Relaxed crystal structures

AsSeCl (P21/c), relaxed in r2SCAN+D4:
{"group": "P2_1/c", "cell": {"a": 8.416, "b": 4.115, "c": 12.785, "beta": 133.56}, "sites": [["As", "4e", 0.0177, 0.3316, 0.3743], ["Se", "4e", 0.2312, 0.0613, 0.816], ["Cl", "4e", 0.288, 0.4905, 0.0666]]}

NbSe2Cl2 (C2/m), relaxed in r2SCAN+D4:
{"group": "C2/m", "cell": {"a": 6.369, "b": 11.424, "c": 7.047, "beta": 111.79}, "sites": [["Nb", "4g", 0, 0.1294, 0], ["Se", "4i", 0.3644, 0, 0.1413], ["Se", "4i", 0.1444, 0, 0.3328], ["Cl", "8j", 0.2812, 0.289, 0.2187]]}

AsSeI (P21/c), relaxed in r2SCAN+D4:
{"group": "P2_1/c", "cell": {"a": 9.002, "b": 4.159, "c": 13.676, "beta": 133.64}, "sites": [["As", "4e", 0.005, 0.3569, 0.3616], ["Se", "4e", 0.2149, 0.0527, 0.8138], ["I", "4e", 0.3028, 0.5052, 0.0804]]}

ScSeCl (Pmmn), relaxed in r2SCAN+D4:
{"group": "Pmmn", "origin": 2, "cell": {"a": 3.747, "b": 5.352, "c": 7.461}, "sites": [["Sc", "2b", 0.25, 0.75, 0.1436], ["Se", "2a", 0.25, 0.25, 0.1165], ["Cl", "2a", 0.25, 0.25, 0.6334]]}

HfSeCl2 (Immm), relaxed in r2SCAN+D4:
{"group": "Immm", "cell": {"a": 3.754, "b": 5.051, "c": 11.193}, "sites": [["Hf", "2a", 0, 0, 0], ["Se", "2d", 0, 0.5, 0], ["Cl", "4j", 0.5, 0, 0.1531]]}

Si2SeCl2 (Cmcm), relaxed in r2SCAN+D4:
{"group": "Cmcm", "cell": {"a": 10.549, "b": 13.174, "c": 3.961}, "sites": [["Si", "8g", 0.1659, 0.0487, 0.25], ["Se", "4c", 0, 0.1609, 0.25], ["Cl", "8g", 0.3267, 0.1373, 0.25]]}

GaSeCl (P21/m), relaxed in r2SCAN+D4:
{"group": "P2_1/m", "cell": {"a": 7.512, "b": 3.798, "c": 5.513, "beta": 90.69}, "sites": [["Ga", "2e", 0.169, 0.25, 0.9699], ["Se", "2e", 0.8739, 0.25, 0.7597], ["Cl", "2e", 0.3909, 0.25, 0.732]]}

Ge2Se3Cl2 (Imm2), relaxed in r2SCAN+D4:
{"group": "Imm2", "cell": {"a": 18.563, "b": 3.646, "c": 5.823}, "sites": [["Ge", "4c", 0.0983, 0, 0], ["Se", "2a", 0, 0, 0.2547], ["Se", "4c", 0.3904, 0, 0.244], ["Cl", "4c", 0.1864, 0, 0.2413]]}

Si2Se3Cl2 (Imm2), relaxed in r2SCAN+D4:
{"group": "Imm2", "cell": {"a": 18.209, "b": 3.535, "c": 5.843}, "sites": [["Si", "4c", 0.0981, 0, 0], ["Se", "2a", 0, 0, 0.2397], ["Se", "4c", 0.3926, 0, 0.2529], ["Cl", "4c", 0.1839, 0, 0.227]]}

Si2Se3Cl2 (Amm2), relaxed in rev-vdW-DF2:
{"group": "Amm2", "cell": {"a": 3.552, "b": 17.753, "c": 5.807}, "sites": [["Si", "4d", 0, 0.1009, 0], ["Se", "2a", 0, 0, 0.2463], ["Se", "4e", 0.5, 0.1116, 0.7475], ["Cl", "4d", 0, 0.1887, 0.2343]]}

Ge2Se3Cl2 (Amm2), relaxed in rev-vdW-DF2:
{"group": "Amm2", "cell": {"a": 3.679, "b": 18.123, "c": 5.772}, "sites": [["Ge", "4d", 0, 0.1013, 0], ["Se", "2a", 0, 0, 0.262], ["Se", "4e", 0.5, 0.1154, 0.7385], ["Cl", "4d", 0, 0.1908, 0.2546]]}

Ge2Se3Cl2 (Cm), relaxed in r2SCAN:
{"group": "Cm", "cell": {"a": 18.944, "b": 3.659, "c": 6.39, "beta": 109.7}, "sites": [["Ge", "2a", 0.104, 0, 0.069], ["Ge", "2a", 0.8953, 0, 0.9479], ["Se", "2a", 0.0117, 0, 0.2387], ["Se", "2a", 0.6093, 0, 0.8389], ["Se", "2a", 0.3201, 0, 0.9798], ["Cl", "2a", 0.2003, 0, 0.37], ["Cl", "2a", 0.9108, 0, 0.6294]]}

Ge2AsSeCl3 (Pm), relaxed in r2SCAN:
{"group": "Pm", "cell": {"a": 9.352, "b": 3.72, "c": 6.503, "beta": 110.23}, "sites": [["As", "1a", 0, 0, 0], ["Ge", "1a", 0.7527, 0, 0.0493], ["Ge", "1b", 0.1221, 0.5, 0.2323], ["Se", "1b", 0.6093, 0.5, 0.8547], ["Cl", "1b", 0.1395, 0.5, 0.5702], ["Cl", "1b", 0.3527, 0.5, 0.235], ["Cl", "1a", 0.7589, 0, 0.3836]]}

Ge2As2SeCl4 (Imm2), relaxed in r2SCAN+D4:
{"group": "Imm2", "cell": {"a": 22.412, "b": 3.867, "c": 5.982}, "sites": [["Se", "2a", 0, 0, 0.261], ["As", "4c", 0.0768, 0, -0.0163], ["Ge", "4c", 0.3692, 0, 0.6383], ["Cl", "4c", 0.3673, 0, 0.0004], ["Cl", "4c", 0.2785, 0, 0.5269]]}

SiAsCl2 (C2/m), relaxed in r2SCAN+D4:
{"group": "C2/m", "cell": {"a": 19.049, "b": 3.679, "c": 6.082, "beta": 99.13}, "sites": [["As", "4i", 0.0456, 0, 0.1696], ["Si", "4i", 0.6092, 0, 0.0525], ["Cl", "4i", 0.6184, 0, 0.7214], ["Cl", "4i", 0.7087, 0, 0.2372]]}
